Relaxed structures from a DFT study of the aqueous cleavage of the Si-Si bond of SiH2(SiH3)-SiH3 (a cluster model of silicon) by OH⁻; 3 further explicit waters

They can include metastable forms and fragments. Learned potentials proposed many of the starting structures.

The reactants' complex (15 H, 4 O and 3 Si atoms, charge -1, singlet), relaxed in B3LYP-D4 in a continuum of water:
22
pbc="F F F"
Si -2.465 0.725 -0.942
Si -1.872 -0.294 1.088
Si -0.689 1.217 2.44
O 0.128 -1.729 -2.114
O 3.779 0.353 -2.047
O 2.039 -1.218 1.501
O 1.55 -0.02 -0.759
H -3.08 -0.248 -1.883
H -1.28 1.339 -1.592
H -3.457 1.802 -0.674
H -1.062 -1.516 0.84
H -3.114 -0.708 1.8
H 0.445 1.818 1.692
H -1.603 2.315 2.859
H -0.162 0.558 3.663
H 0.655 -1.046 -1.571
H 2.892 0.229 -1.561
H 3.56 0.285 -2.988
H 1.824 -0.735 0.63
H 1.243 -1.732 1.7
H -0.405 -2.205 -1.461
H 1.071 0.81 -0.621

The products' complex (15 H, 4 O and 3 Si atoms, charge -1, singlet), relaxed in B3LYP-D4 in a continuum of water:
22
pbc="F F F"
Si -2.536 0.764 1.168
Si -2.045 0.077 -1.04
Si 1.646 1.623 0.964
O -0.901 -1.05 -1.135
O 2.699 -1.831 -0.367
O 0.222 -2.197 0.922
O 1.302 -0.595 -2.464
H -1.387 1.443 1.833
H -2.917 -0.383 2.043
H -3.677 1.727 1.192
H -3.359 -0.362 -1.62
H -1.698 1.329 -1.793
H 3.091 1.621 0.627
H 1.343 0.479 1.856
H 1.311 2.89 1.66
H 0.848 1.521 -0.279
H 2.324 -1.374 -1.153
H 1.898 -2.014 0.175
H 0.205 -1.564 1.655
H -0.253 -1.731 0.158
H 1.456 0.361 -2.43
H 0.427 -0.735 -1.972

An intermediate (15 H, 4 O and 3 Si atoms, charge -1, singlet), relaxed in B3LYP-D4 in a continuum of water:
22
pbc="F F F"
Si -0.553 2.392 -1.493
Si -0.54 0.073 -1.114
Si 0.903 -1.217 -2.443
O 0.644 0.162 0.381
O -0.491 1.343 2.495
O -0.507 -1.19 3.743
O 0.959 -2.219 1.56
H -0.344 2.674 -2.945
H 0.45 3.217 -0.754
H -1.888 2.975 -1.155
H -1.59 -0.038 -2.307
H -1.499 -0.566 -0.158
H 0.356 -2.596 -2.632
H 0.998 -0.628 -3.813
H 2.308 -1.399 -1.965
H 1.501 0.567 0.174
H -1.372 1.622 2.204
H -0.065 0.948 1.68
H -0.576 -0.273 3.396
H -0.011 -1.656 3.035
H 0.869 -1.345 1.08
H 0.445 -2.847 1.031

An intermediate (15 H, 4 O and 3 Si atoms, charge -1, singlet), relaxed in B3LYP-D4 in a continuum of water:
22
pbc="F F F"
Si 1.984 0.054 2.653
Si 1.91 -1.168 0.644
Si -1.405 1.315 1.066
O 0.607 -0.727 -0.288
O -1.55 -2.204 -1.386
O 0.458 0.375 -2.804
O -2.3 0.365 -2.448
H 0.798 -0.202 3.512
H 3.195 -0.369 3.414
H 2.091 1.516 2.408
H 1.842 -2.625 0.947
H 3.16 -0.937 -0.129
H -2.274 0.901 2.244
H -2.531 1.76 0.13
H -0.999 2.694 1.564
H -0.052 -0.045 0.175
H -1.951 -1.405 -1.788
H -0.742 -1.844 -0.964
H 0.885 1.244 -2.789
H 0.63 -0.01 -1.911
H -2.423 0.844 -1.61
H -1.338 0.468 -2.642
